Relaxed point defects in Lu3Ti2Al3O12 (Ia-3d)

Each is one defect in a periodic cell, named by the atoms that it adds and removes. Nearby atoms may have rearranged, and its site needn't be the most stable one. Unless it was free, the lattice is the bulk crystal's, which may come from another functional.

One Al vacancy (Al11Lu12O48Ti8, net moment 1 μB), relaxed in r2SCAN:
79
Lattice="6.0579 -6.0715 -6.0566 6.0522 6.0724 -6.0633 12.123 -0.0057 0.0129" pbc="T T T"
O 13.932 -0.405 -11.478
O 20.078 0.35 -11.397
O 17.818 -0.683 -10.26
O 11.765 0.66 -10.244
O 15.486 1.11 -9.805
O 21.569 -1.184 -9.721
O 19.331 2.367 -9.469
O 13.241 -2.315 -9.418
Al 10.597 0.001 -9.083
Lu 13.614 -0.011 -9.08
Al 16.658 -0.007 -9.101
Lu 19.703 0.015 -9.101
O 19.369 -2.393 -8.692
O 13.305 2.359 -8.718
O 15.524 -1.189 -8.421
O 9.432 1.169 -8.431
O 17.807 0.699 -7.964
O 11.744 -0.653 -7.902
Al 18.188 -3.081 -7.556
Lu 12.112 -2.998 -7.556
Al 12.138 3.036 -7.57
Lu 18.168 3.033 -7.561
O 8.392 3.39 -7.252
O 14.433 -3.408 -7.156
O 9.767 -2.595 -7.239
O 15.849 2.685 -7.16
O 7.894 -0.349 -6.746
O 14.012 0.366 -6.733
O 11.395 1.881 -6.487
O 6.716 -4.266 -6.429
O 17.506 -1.934 -6.403
O 12.856 4.143 -6.402
Lu 9.106 -4.555 -6.071
Al 9.048 -1.505 -6.059
Lu 9.103 1.526 -6.086
Al 9.066 4.537 -6.096
Al 15.147 -4.561 -6.028
Lu 15.15 -1.536 -6.005
Ti 6.053 0.006 -6.048
Ti 12.126 0.037 -5.969
Al 15.16 1.513 -6.037
Lu 15.148 4.554 -6.034
O 11.397 -4.159 -5.697
O 12.794 -1.863 -5.686
O 6.751 1.936 -5.695
O 17.481 4.23 -5.613
O 10.197 -0.374 -5.377
O 16.339 0.376 -5.385
O 8.36 -2.689 -4.955
O 15.878 -3.465 -4.88
O 9.778 3.4 -4.942
O 14.509 2.649 -4.838
Lu 6.045 -3.043 -4.537
Al 12.116 -3.025 -4.547
Lu 12.096 2.972 -4.548
Al 6.068 3.062 -4.529
O 12.327 0.771 -4.317
O 6.418 -0.701 -4.143
O 14.955 -1.295 -3.794
O 8.711 1.189 -3.688
O 10.936 -2.376 -3.408
O 4.887 2.388 -3.408
Ti 15.141 -2.95 -3.059
Ti 9.092 -3.024 -3.027
Lu 4.431 -0.025 -3.01
Al 7.575 0.001 -3.007
Lu 10.718 0.014 -3.03
Ti 3.012 2.939 -2.987
Ti 9.085 3.023 -3.017
O 4.922 -2.378 -2.637
O 10.987 2.335 -2.648
O 8.75 -1.115 -2.301
O 2.807 1.313 -2.274
O 6.414 0.683 -1.842
O 12.328 -0.775 -1.72
O 4.149 -0.381 -0.697
O 10.281 0.392 -0.622
Ti 12.137 -0.057 -0.09
Ti 6.062 -0.011 -0.006
